Relaxed structures: amorphous SiO2/HfO2 with an oxide layer of 50% Pa and 50% Ti

Each slab has the added oxide between SiO2 below and HfO2 above. Learned potentials melted, quenched and relaxed it. DFT then relaxed only its middle, for up to 12 steps.

A slab (Hf24O114Pa4Si24Ti4), relaxed in r2SCAN:
170
Lattice="10.5 0 0 0 10.5 0 0 0 29" pbc="T T F"
O 3.696 0.195 5.166
O 1.957 2.213 5.204
O 0.95 10.071 5.253
O 6.264 9.827 5.367
O 7.103 7.134 5.54
O 8.821 9.131 5.549
Si 2.177 0.62 5.627
O 6.562 4.452 5.634
O 9.173 5.46 5.63
O 1.336 4.87 5.72
O 0.394 7.495 5.881
Si 5.102 0.3 6.023
O 3.919 3.954 5.979
Si 7.304 8.705 5.995
Si 10.387 9.056 6.037
O 5.554 1.892 6.143
Si 2.313 3.588 6.07
Si 7.601 5.665 6.077
Si 0.138 5.901 6.231
Si 5.445 3.518 6.437
O 2.238 0.575 7.235
O 4.855 10.169 7.507
O 2.057 3.175 7.618
O 6.982 8.707 7.608
O 10.259 9.547 7.58
O 7.612 5.646 7.699
O 0.058 5.784 7.845
O 5.776 3.847 8.027
Si 1.889 1.726 8.302
O 4.657 7.613 8.412
Si 5.565 8.991 8.373
O 0.335 1.472 8.699
Si 6.919 4.729 8.831
Si 10.296 10.442 8.909
O 2.001 6.826 9.07
Si 0.497 6.171 9.341
O 8.167 3.829 9.38
O 8.815 0.337 9.517
Si 3.543 7.047 9.542
O 2.812 1.68 9.617
O 5.985 9.55 9.805
O 6.236 5.375 10.123
O 10.06 7.248 10.078
O 0.645 9.737 10.078
O 0.137 4.741 10.175
O 3.766 5.579 10.206
O 4.756 3.183 10.632
Si 9.182 4.147 10.603
O 3.76 8.093 10.777
Si 8.673 1.063 10.948
Si 3.694 1.99 10.93
Si 4.952 4.755 10.907
Si 5.89 10.35 11.18
O 4.527 0.661 11.285
O 9.217 2.618 11.329
O 7.118 0.936 11.354
Hf 0.032 8.532 11.529
O 8.389 5.185 11.583
O 1.563 7.325 11.852
O 9.617 0.311 12.052
O 2.822 2.378 12.225
Si 3.004 7.93 12.206
O 8.652 7.951 12.264
O 6.085 9.285 12.383
O 5.096 4.965 12.506
Si 8.45 6.383 12.666
O 2.797 9.417 12.849
O 3.797 7.053 13.306
Ti 9.971 1.76 13.431
O 0.526 3.308 13.361
O 9.756 5.902 13.498
O 7.194 6.476 13.706
O 0.477 8.725 13.742
Si 4.266 5.58 13.766
Pa 7.363 9.378 14.034
Hf 2.402 2.747 14.096
O 3.023 4.625 14.119
O 8.917 0.22 14.421
O 6.106 0.623 14.446
O 0.887 1.004 14.438
Ti 2.115 9.834 14.455
O 3.36 0.935 14.593
O 9.257 2.571 14.947
Pa 10.284 4.731 15.101
O 5.195 5.704 15.139
Si 10.404 8.07 15.134
O 8.778 7.994 15.209
Si 4.846 1.148 15.291
O 6.08 8.294 15.39
Ti 6.83 6.406 15.523
O 4.695 2.745 15.632
O 0.575 6.664 15.598
O 3.208 8.999 15.589
O 1.269 3.431 15.932
O 8.146 5.01 15.898
O 0.573 9.274 16.074
Hf 9.915 0.799 16.168
O 4.873 0.324 16.685
O 8.526 10.149 17.023
Pa 4.648 8.784 17.201
O 9.637 2.312 17.631
O 6.296 4.893 17.59
O 10.082 4.874 17.572
O 6.803 7.371 17.565
O 0.766 0.497 17.713
Pa 4.671 3.483 17.738
Hf 8.152 3.858 17.738
O 2.921 4.799 17.69
O 2.805 7.498 17.718
O 6.658 2.356 17.793
O 2.847 2.286 17.863
Hf 1.236 3.65 18.03
O 9.859 7.954 18.091
Hf 1.27 8.915 18.171
Ti 8.04 8.848 18.26
O 6.218 9.68 18.544
O 3.209 9.825 18.451
Hf 6.651 1.01 19.328
O 8.213 5.066 19.318
Hf 2.97 6.19 19.273
Hf 6.386 6.208 19.28
Hf 9.961 6.28 19.277
Hf 2.672 0.966 19.364
Hf 9.963 0.996 19.354
O 4.69 4.884 19.505
O 1.174 5.069 19.506
O 4.714 1.874 19.635
O 4.729 7.464 19.623
O 8.391 10.216 19.569
O 1.083 2.374 19.745
O 8.246 2.289 19.805
O 1.241 7.533 19.767
O 8.079 7.54 19.802
O 1.051 10.177 19.866
O 2.933 1.14 21.428
O 6.438 1.14 21.429
O 9.936 1.14 21.43
O 2.941 6.391 21.429
O 6.442 6.39 21.425
O 9.938 6.389 21.427
O 2.942 3.667 21.629
O 6.443 3.669 21.626
O 9.941 3.668 21.627
O 2.941 8.919 21.623
O 6.439 8.918 21.62
O 9.941 8.918 21.623
Hf 1.19 2.556 21.914
Hf 4.693 2.558 21.913
Hf 8.191 2.555 21.915
Hf 1.191 7.807 21.91
Hf 4.69 7.806 21.908
Hf 8.19 7.806 21.908
Hf 2.942 5.142 23.015
Hf 6.443 5.145 23.013
Hf 9.941 5.142 23.015
Hf 2.939 10.393 23.013
Hf 6.439 10.39 23.012
Hf 9.939 10.392 23.013
O 1.188 1.187 23.387
O 4.687 1.189 23.385
O 8.189 1.189 23.39
O 1.19 3.996 23.443
O 4.694 3.998 23.439
O 8.191 3.999 23.44
O 1.191 6.437 23.383
O 4.693 6.438 23.382
O 8.19 6.441 23.386
O 1.189 9.247 23.435
O 4.69 9.246 23.436
O 8.188 9.247 23.432

A slab (Hf24O114Pa4Si24Ti4), relaxed in r2SCAN:
170
Lattice="10.5 0 0 0 10.5 0 0 0 29" pbc="T T F"
O 8.274 3.358 5.043
O 6.327 1.685 5.125
O 5.627 4.313 5.359
O 10.084 5.055 5.453
O 4.597 10.316 5.485
O 1.891 0.118 5.584
Si 6.782 3.162 5.615
O 0.167 2.249 5.758
Si 9.652 3.538 5.899
O 1.067 7.062 5.905
O 9.02 7.674 5.925
O 9.786 10.264 5.884
O 7.184 9.766 5.987
Si 5.993 0.391 6.053
O 3.271 8.268 6.125
O 3.303 5.57 6.2
Si 3.222 9.884 6.205
Si 0.534 0.724 6.287
Si 10.114 6.482 6.263
Si 8.67 9.215 6.415
Si 4.653 4.762 6.624
Si 2.508 6.942 6.617
O 6.888 3.154 7.243
O 4.352 3.371 7.461
O 9.363 3.619 7.483
O 5.704 0.952 7.576
O 5.41 5.811 7.59
O 3.261 10.345 7.757
O 0.81 0.624 7.917
O 9.987 6.098 7.855
Si 5.638 2.513 8.05
O 8.748 9.251 8.037
O 2.224 7.022 8.209
Si 9.175 4.836 8.521
O 6.569 7.898 8.535
Si 2.168 0.381 8.806
O 7.698 5.417 8.785
Si 6.348 6.304 8.79
Si 7.6 8.968 9.202
O 2.533 1.696 9.629
O 5.971 2.412 9.603
Si 2.144 7.835 9.651
O 2.05 9.479 9.66
O 6.831 10.282 9.771
O 9.752 4.526 9.985
O 5.761 5.838 10.22
Si 6.825 1.276 10.438
O 8.374 1.679 10.549
O 0.794 7.464 10.509
O 8.023 8.072 10.494
O 3.377 7.362 10.606
O 9.99 9.782 10.8
O 1.502 3.827 10.899
Si 2.444 2.509 11.055
Si 0.045 4.356 11.369
O 3.917 2.949 11.456
Si 0.164 8.521 11.573
Pa 10.029 1.147 11.8
Si 6.114 5.561 11.764
O 6.073 1.395 11.88
O 1.65 1.533 12.049
Si 7.995 7.802 12.078
Si 3.636 7.097 12.198
O 9.724 3.274 12.322
O 6.119 4.03 12.254
O 7.586 6.176 12.257
Si 5.189 2.664 12.432
O 10.464 5.522 12.473
O 5.104 6.529 12.519
O 9.549 7.835 12.549
O 1.154 9.25 12.615
O 2.626 5.974 12.799
O 3.559 8.466 13.039
O 7.242 8.796 13.047
O 9.169 0.44 13.414
Si 2.259 9.06 13.813
O 4.678 2.422 13.911
Pa 9.111 5.045 14.072
O 2.601 10.487 14.411
Ti 2.461 5.484 14.543
O 2.179 3.734 14.674
Hf 8.205 9.652 14.655
O 1.736 7.855 14.804
O 9.609 3.346 15.136
O 7.132 4.012 15.13
Hf 3.223 1.683 15.239
O 0.562 5.611 15.24
O 4.194 5.569 15.164
O 8.682 6.466 15.527
O 9.813 8.959 15.507
O 7.617 0.817 15.578
O 6.85 8.553 15.804
Ti 5.438 4.5 15.931
Ti 0.284 7.46 15.982
O 1.621 1.877 16.336
Hf 8.056 2.519 16.306
O 4.384 0.547 16.469
O 4.48 3.118 16.535
Hf 0.802 3.623 16.492
Ti 5.422 9.361 16.714
O 4.118 8.191 16.87
O 6.252 5.452 17.299
Hf 7.576 7.083 17.305
O 1.301 7.307 17.414
O 9.691 2.417 17.514
O 2.258 4.475 17.489
O 6.265 0.169 17.91
O 6.752 2.934 17.86
O 10.083 4.951 17.861
O 9.343 7.901 17.999
Hf 4.987 1.763 18.119
O 6.274 8.244 18.183
O 2.651 9.568 18.594
O 2.995 2.101 18.715
Pa 3.106 7.541 18.742
O 4.147 5.786 19.091
O 7.887 6.006 19.165
Hf 2.811 4.139 19.326
Hf 6.551 4.445 19.324
O 8.473 0.561 19.426
Hf 9.736 2.137 19.469
Pa 10.113 6.092 19.478
Hf 9.739 9.478 19.464
O 0.584 0.569 19.63
Hf 6.298 9.658 19.642
O 1.602 5.843 19.709
Hf 2.659 0.508 19.84
O 4.745 0.619 19.845
O 4.838 3.401 19.826
O 0.951 3.24 20.062
O 8.134 3.363 20.063
O 0.741 8.223 20.069
O 4.632 8.47 20.111
O 8.062 8.592 20.161
O 2.815 4.557 21.699
O 6.316 4.561 21.7
O 9.808 4.562 21.701
O 2.815 9.806 21.694
O 6.316 9.81 21.695
O 9.806 9.81 21.695
O 2.818 2.031 21.889
O 6.32 2.033 21.895
O 9.818 2.034 21.893
O 2.817 7.28 21.891
O 6.318 7.282 21.895
O 9.816 7.283 21.893
Hf 1.068 3.146 22.181
Hf 4.568 3.146 22.181
Hf 8.068 3.151 22.184
Hf 1.068 8.394 22.177
Hf 4.569 8.395 22.178
Hf 8.067 8.4 22.181
Hf 2.818 0.559 23.277
Hf 6.319 0.56 23.281
Hf 9.817 0.561 23.279
Hf 2.818 5.809 23.281
Hf 6.319 5.811 23.285
Hf 9.816 5.812 23.284
O 1.065 9.765 23.647
O 4.567 9.765 23.649
O 1.069 1.706 23.706
O 4.567 1.706 23.707
O 8.069 1.708 23.707
O 1.066 4.516 23.652
O 4.568 4.515 23.654
O 8.065 4.517 23.662
O 1.068 6.958 23.707
O 4.567 6.958 23.708
O 8.069 6.959 23.709
O 8.066 9.767 23.657

A slab (Hf24O114Pa4Si24Ti4), relaxed in r2SCAN:
170
Lattice="10.5 0 0 0 10.5 0 0 0 30" pbc="T T F"
O 10.432 10.447 5.333
O 2.629 0.649 5.434
O 0.204 5.222 5.431
O 7.85 9.579 5.456
O 0.784 2.546 5.611
O 2.8 4.302 5.55
O 8.093 5.905 5.622
O 5.471 4.987 5.662
O 6.049 7.687 5.815
O 9.876 7.841 5.784
O 5.212 10.276 5.83
Si 1.084 0.961 5.914
Si 1.238 4.073 6.012
Si 9.383 9.387 6.026
O 4.524 2.376 6.146
Si 6.55 6.152 6.129
Si 9.622 6.257 6.131
Si 4.257 4.004 6.246
Si 6.425 9.243 6.214
Si 4.026 0.804 6.302
O 1.032 0.646 7.502
O 1.184 4.244 7.624
O 9.28 9.691 7.631
O 6.723 6.075 7.723
O 9.85 6.064 7.75
O 3.598 0.367 7.835
O 4.113 4.438 7.803
O 6.734 9.429 7.816
Si 2.177 0.593 8.624
Si 0.467 5.274 8.644
Si 8.024 10.09 8.579
O 7.815 1.216 8.67
O 5.628 2.714 8.949
O 2.766 2.208 9.014
Si 4.044 3.266 9.01
Si 7.074 7.101 9.146
O 1.297 6.53 9.256
O 7.938 8.587 9.52
O 5.541 7.207 9.715
Si 6.888 2.082 9.758
O 10.493 4.271 9.801
O 1.778 10.411 9.953
O 7.889 6.134 10.186
O 8.035 2.955 10.441
O 3.805 3.995 10.47
O 3.049 7.791 10.543
Si 1.521 7.304 10.65
Si 4.623 7.909 10.831
O 5.081 9.445 10.896
O 6.196 1.229 10.95
O 0.613 8.61 11.091
O 9.889 0.557 11.175
Hf 9.828 3.151 11.248
Si 0.797 10.226 11.228
Si 8.134 5.912 11.771
O 1.079 6.236 11.806
Si 5.991 10.395 11.817
Si 3.212 3.673 11.935
O 1.62 3.296 12.149
O 9.071 4.657 12.128
O 7.465 9.872 12.242
O 4.79 7.281 12.317
O 9.058 7.117 12.449
O 1.537 0.418 12.489
O 6.687 5.581 12.46
O 3.758 2.305 12.709
O 3.932 4.831 12.891
Ti 8.89 0.26 12.956
Si 5.209 5.904 13.025
Si 0.073 6.748 12.993
O 5.192 0.109 13.192
O 9.408 2.185 13.186
Ti 2.262 1.778 13.532
O 1.065 7.85 13.715
O 9.891 9.725 13.944
O 10.29 5.637 14.169
O 2.928 0.312 14.62
O 5.269 5.996 14.633
Si 4.479 10.304 14.573
O 8.018 0.691 14.696
Ti 8.627 2.422 14.861
O 7.111 3.312 14.941
O 4.329 8.729 14.945
O 2.231 3.066 15.051
O 2.711 6.484 15.465
Pa 1.973 8.478 15.461
O 5.289 0.558 15.738
Pa 3.509 4.663 15.777
Ti 9.696 5.952 15.819
O 7.451 8.825 15.808
O 10.103 7.706 15.941
Hf 9.216 9.835 15.893
O 9.922 1.478 16.112
O 4.961 3.161 16.346
O 7.793 6.075 16.252
Pa 5.956 7.593 16.339
O 9.065 3.834 16.355
O 0.901 9.917 16.508
Hf 6.894 4.307 16.722
O 0.682 5.147 16.68
Si 5.011 1.607 16.906
O 5.293 5.607 17.033
Pa 0.19 2.898 17.452
O 3.576 1.363 17.633
O 4.52 8.452 17.588
O 1.93 7.899 17.66
O 6.347 1.629 17.817
O 9.239 9.608 17.948
O 2.893 4.71 17.961
Hf 1.222 6.109 18.438
O 6.83 8.127 18.625
Hf 0.791 9.386 18.553
O 9.15 2.354 18.717
O 7.203 4.209 18.698
O 0.828 1.084 18.798
O 10.295 7.454 18.935
O 10.346 4.572 19.001
Hf 5.057 8.417 19.498
Hf 3.13 1.202 19.551
Hf 8.609 8.319 19.556
O 4.719 6.5 19.73
O 4.921 0.088 19.759
Hf 6.33 1.631 19.828
Hf 3.874 4.758 19.813
O 4.771 2.846 19.858
Hf 8.614 4.343 20.009
O 2.301 2.957 20.148
O 2.203 6.057 20.122
O 2.27 9.894 20.057
Hf 9.582 1.027 20.197
O 7.712 10.387 20.217
O 10.084 9.62 20.294
O 8.242 6.383 20.428
O 8.034 2.465 20.849
O 5.901 8.345 21.515
O 0.532 1.251 21.724
O 0.679 4.646 21.844
O 5.846 4.941 21.751
O 5.981 1.235 21.93
O 3.246 4.738 21.933
O 0.766 8.105 21.945
O 3.169 8.2 21.873
O 3.186 1.082 22.019
Hf 2.346 2.946 22.16
O 8.441 4.439 22.223
Hf 2.139 6.401 22.179
Hf 2.057 9.897 22.243
Hf 7.173 9.895 22.166
Hf 7.382 6.265 22.35
O 8.417 8.291 22.393
O 8.492 0.806 22.818
Hf 7.293 2.744 23.308
Hf 4.656 8.173 23.288
Hf 10.02 4.624 23.407
Hf 4.775 4.874 23.442
Hf 10.078 7.966 23.444
Hf 4.708 0.987 23.54
Hf 10.253 1.287 23.539
O 3.932 2.951 23.611
O 1.016 2.95 23.686
O 0.826 6.376 23.748
O 6.004 6.703 23.724
O 5.951 9.71 23.736
O 3.512 6.491 23.777
O 3.401 9.834 23.849
O 8.886 6.316 23.867
O 0.424 9.861 23.892
O 9.103 2.896 24.248
O 6.464 4.229 24.228
O 6.234 1.677 24.548

A slab (Hf24O114Pa4Si24Ti4), relaxed in r2SCAN:
170
Lattice="10.5 0 0 0 10.5 0 0 0 29" pbc="T T F"
O 8.019 7.15 5.099
O 6.321 9.27 5.204
O 5.318 6.712 5.351
O 4.869 4.063 5.492
O 8.17 0.663 5.554
O 5.598 1.404 5.726
O 0.346 6.641 5.746
Si 6.573 7.713 5.677
O 3.066 2.214 5.904
Si 6.651 0.181 5.991
O 2.818 5.676 5.997
O 0.367 1.914 6.142
Si 4.449 5.534 6.091
Si 9.285 6.987 6.138
Si 4.62 2.615 6.224
O 8.524 3.012 6.323
Si 9.27 1.555 6.419
O 1.88 10.378 6.469
Si 1.857 1.486 6.701
Si 1.638 6.504 6.748
O 9.398 8.479 6.79
O 8.886 5.684 7.02
O 2.342 7.92 7.068
O 6.735 7.722 7.297
Si 8.494 4.187 7.436
O 6.513 10.289 7.589
O 9.37 0.597 7.743
O 4.791 5.529 7.687
Si 1.972 9.331 7.703
O 4.869 2.918 7.825
Si 9.541 9.507 8.046
O 7.057 4.287 8.136
O 1.124 5.967 8.214
O 2.27 1.735 8.289
Si 6.81 8.898 8.407
O 9.59 3.572 8.464
Si 5.484 4.293 8.481
O 0.569 9.319 8.539
O 3.149 9.835 8.695
O 8.331 9.042 9.031
O 5.663 8.909 9.531
Si 2.6 0.671 9.552
Si 1.495 6.004 9.801
Si 9.773 3.971 10.036
O 5.263 4.333 10.065
O 3.053 5.731 10.186
O 1.143 7.49 10.345
O 0.68 4.714 10.378
O 8.618 5.032 10.396
O 1.527 10.391 10.528
O 6.91 7.022 10.604
O 3.431 1.505 10.68
O 9.526 2.695 11.033
Si 4.159 4.955 11.088
Si 1.617 8.862 11.142
Pa 5.243 8.161 11.434
O 3.174 8.571 11.511
O 3.522 3.779 11.966
Pa 7.745 5.91 12.046
O 4.959 5.992 12.03
Si 3.319 2.197 12.166
O 0.66 8.944 12.429
Si 8.958 2.644 12.555
O 5.493 9.89 12.577
O 9.658 6.554 12.721
O 7.872 3.811 12.943
O 8.424 1.159 12.95
O 1.916 2.015 12.97
O 6.888 7.673 13.037
O 4.458 1.639 13.168
O 10.115 3.118 13.591
Si 5.064 0.302 13.829
Pa 0.14 7.832 14.103
Si 1.083 2.743 14.178
O 2.016 6.704 14.23
Si 8.067 0.555 14.439
O 8.515 9.46 14.542
O 6.434 0.565 14.684
O 1.679 4.133 14.689
O 4.078 9.939 14.841
Ti 7.313 7.919 14.86
O 8.337 6.502 15.008
O 5.438 7.24 15.104
O 1.084 9.283 15.135
O 6.374 4.518 15.254
O 0.833 1.652 15.369
O 8.649 1.621 15.516
Pa 8.343 4.212 15.601
Ti 1.981 5.68 15.668
O 3.519 1.731 15.859
Hf 2.207 0.186 16.003
Ti 5.06 5.627 16.037
O 0.303 6.539 16.04
O 3.653 4.427 16.144
O 10.105 3.815 16.307
Hf 4.786 8.776 16.45
O 3.455 6.933 16.583
O 6.9 8.379 16.644
Si 3.521 2.933 16.892
Hf 10.067 1.887 17.2
O 3.101 9.512 17.412
O 7.972 3.125 17.501
O 0.973 0.452 17.619
O 2.104 2.976 17.676
O 5.704 5.524 17.687
O 5.551 10.466 17.658
O 4.911 2.868 17.796
O 8.526 5.637 17.762
O 8.523 0.68 17.967
O 1.725 5.594 17.966
Hf 10.395 6.669 18.056
Hf 6.646 1.644 18.18
O 4.991 7.865 18.307
Hf 7.043 7.159 18.395
O 9.002 8.109 18.474
Ti 3.042 7.185 18.561
O 1.237 8.041 18.628
O 10.23 3.053 18.991
Hf 1.596 4.066 19.343
Hf 8.505 4.255 19.345
Hf 1.774 9.933 19.32
Hf 5.046 4.302 19.464
Hf 4.998 9.603 19.49
Hf 8.565 9.823 19.45
O 6.758 3.15 19.651
O 10.295 5.556 19.797
O 3.575 5.901 19.767
O 6.873 8.587 19.75
O 10.39 0.092 19.941
O 3.424 0.495 19.864
O 6.785 0.552 19.886
O 3.372 3.403 19.882
O 6.94 5.73 19.898
O 3.269 8.499 19.876
O 1.621 4.561 21.542
O 5.117 4.562 21.544
O 8.626 4.564 21.544
O 1.617 9.812 21.537
O 5.126 9.813 21.538
O 8.621 9.814 21.537
O 1.625 1.84 21.725
O 5.12 1.841 21.73
O 8.622 1.84 21.73
O 1.622 7.086 21.735
O 5.121 7.088 21.732
O 8.62 7.089 21.733
Hf 3.371 0.722 22.016
Hf 6.871 0.723 22.018
Hf 10.373 0.721 22.017
Hf 3.371 5.969 22.027
Hf 6.87 5.972 22.024
Hf 10.371 5.97 22.027
Hf 1.624 3.305 23.123
Hf 5.12 3.305 23.125
Hf 8.624 3.305 23.123
Hf 1.621 8.556 23.121
Hf 5.122 8.557 23.121
Hf 8.621 8.56 23.122
O 6.871 2.159 23.546
O 10.375 2.156 23.544
O 3.367 4.596 23.501
O 6.872 4.599 23.495
O 10.376 4.598 23.501
O 10.37 7.408 23.55
O 3.369 9.846 23.484
O 10.37 9.85 23.492
O 6.873 9.852 23.493
O 3.371 2.152 23.55
O 3.374 7.406 23.553
O 6.87 7.409 23.55

A slab (Hf24O114Pa4Si24Ti4), relaxed in r2SCAN:
170
Lattice="10.5 0 0 0 10.5 0 0 0 30" pbc="T T F"
O 5.676 0.878 5.423
O 5.989 3.707 5.555
O 4.788 8.552 5.638
O 7.83 5.786 5.83
O 5.156 6.067 6.185
Si 5.198 10.013 6.242
Si 5.959 2.256 6.305
Si 6.423 5.077 6.331
O -0.001 6.681 6.277
O 2.629 6.923 6.317
Si 4.192 7.309 6.545
O 2.158 2.069 6.699
O 1.403 4.589 6.694
Si 8.938 6.659 6.685
O 8.448 8.192 6.678
O 8.978 0.225 6.913
O 7.445 2.252 6.928
O 3.774 10.405 6.911
Si 1.363 6.176 7.017
O 10.113 2.678 7.221
O 6.44 9.789 7.263
O 4.737 2.256 7.405
Si 1.163 3.161 7.381
Si 3.377 1.341 7.495
Si 8.837 1.728 7.525
Si 8.029 9.513 7.471
O 6.666 4.734 7.925
O 4.245 7.67 8.142
O 8.926 6.031 8.195
O 1.363 6.406 8.645
O 6.693 7.176 8.766
O 1.645 3.34 8.936
Si 7.486 5.762 8.879
O 2.813 1.052 8.992
O 8.643 1.626 9.133
O 8.263 9.516 9.081
Si 5.213 7.354 9.383
Si 2.569 2.395 9.904
Si 8.2 0.354 9.996
Si 1.432 6.05 10.243
O 4.863 5.985 10.189
O 3.959 3.108 10.309
O 7.739 5.378 10.377
O 5.26 8.591 10.479
O 6.693 0.389 10.633
O 2.626 5.08 10.568
Si 4.215 4.621 10.97
O 0.064 5.441 10.991
O 1.742 7.444 11.038
O 9.283 0.168 11.188
O 1.8 1.819 11.213
Si 6.178 9.542 11.406
O 5.782 4.13 11.594
Si 7.114 4.964 11.79
O 7.561 8.78 11.853
O 1.864 9.771 12.1
O 10.122 8.351 12.241
Si 8.979 9.471 12.229
Si 1.241 8.303 12.284
Si 2.051 0.821 12.437
O 8.461 4.286 12.442
Si 9.996 4.829 12.377
O 3.69 4.712 12.639
O 6.814 6.279 12.741
O 5.485 9.932 12.824
O 0.417 3.595 12.866
O 3.523 1.062 13.056
O 1.023 1.204 13.65
O 10.129 5.877 13.652
O 8.908 10.142 13.693
O 1.618 7.71 13.781
Si 4.487 0.093 13.916
Si 0.842 2.722 14.125
Ti 3.585 4.798 14.334
Ti 6.258 6.881 14.32
O 4.436 6.609 14.474
O 3.672 9.366 14.619
O 2.224 3.345 14.802
Ti 0.419 6.741 15.007
O 6.765 8.439 15.011
O 5.087 0.985 15.149
O 4.931 3.909 15.245
O 10.372 2.815 15.434
O 2.281 5.779 15.433
Ti 3.172 7.805 15.355
Hf 8.395 9.507 15.398
O 7.02 5.707 15.503
O 9.497 7.704 15.742
O 7.773 0.687 16.21
O 1.464 7.969 16.335
O 10.489 5.364 16.449
O 10.097 10.206 16.512
Pa 5.327 2.478 16.652
Hf 1.603 4.074 16.698
Hf 9.451 1.585 16.827
O 7.743 3.133 16.911
Pa 8.362 5.242 16.92
O 3.951 7.882 16.954
O 3.384 2.962 17.432
O 0.78 2.676 17.882
Pa 0.271 8.546 17.896
O 8.687 6.953 18.171
O 1.411 10.188 18.396
O 5.844 1.565 18.542
O 6.016 4.195 18.534
O 2.032 4.958 18.587
O 5.87 6.816 18.693
O 9.048 1.6 18.781
O 8.929 4.346 18.79
O 5.76 9.379 18.82
O 8.972 9.429 18.845
Hf 4.227 7.99 18.893
Hf 7.439 2.81 19.189
O 2.176 7.967 19.315
Hf 7.383 8.12 19.273
Pa 2.13 2.783 19.612
O 3.519 1.141 19.988
O 0.129 6.791 20.039
Hf 5.57 0.299 20.244
Hf 5.689 5.363 20.17
Hf 9.238 0.3 20.348
Hf 1.979 5.991 20.297
O 3.982 6.505 20.317
Hf 2.067 10.068 20.28
O 0.743 1.333 20.392
Hf 9.221 5.507 20.38
O 7.337 1.351 20.614
O 7.465 6.588 20.586
O 3.679 3.966 20.688
O 3.989 9.287 20.717
O 7.322 4.052 20.811
O 0.525 4.268 20.763
O 0.244 9.368 20.83
O 7.359 9.388 20.837
O 2.114 0.037 22.424
O 5.613 0.041 22.424
O 9.106 0.042 22.425
O 2.115 5.287 22.423
O 5.612 5.29 22.423
O 9.106 5.291 22.424
O 2.118 2.762 22.615
O 5.619 2.764 22.621
O 9.118 2.766 22.621
O 2.119 8.012 22.616
O 5.619 8.015 22.621
O 9.117 8.016 22.621
Hf 0.368 3.878 22.907
Hf 3.868 3.879 22.907
Hf 7.367 3.881 22.91
Hf 0.369 9.128 22.908
Hf 3.869 9.129 22.909
Hf 7.367 9.132 22.912
Hf 2.118 1.292 24.007
Hf 5.618 1.294 24.01
Hf 9.117 1.295 24.01
Hf 2.119 6.542 24.006
Hf 5.619 6.542 24.009
Hf 9.117 6.545 24.009
O 0.365 -0.001 24.377
O 7.363 0.002 24.385
O 0.371 2.44 24.434
O 3.866 2.441 24.434
O 7.369 2.444 24.436
O 0.365 5.249 24.375
O 3.868 5.248 24.379
O 7.363 5.251 24.382
O 0.371 7.69 24.433
O 3.868 7.69 24.435
O 7.369 7.693 24.436
O 3.869 10.499 24.38
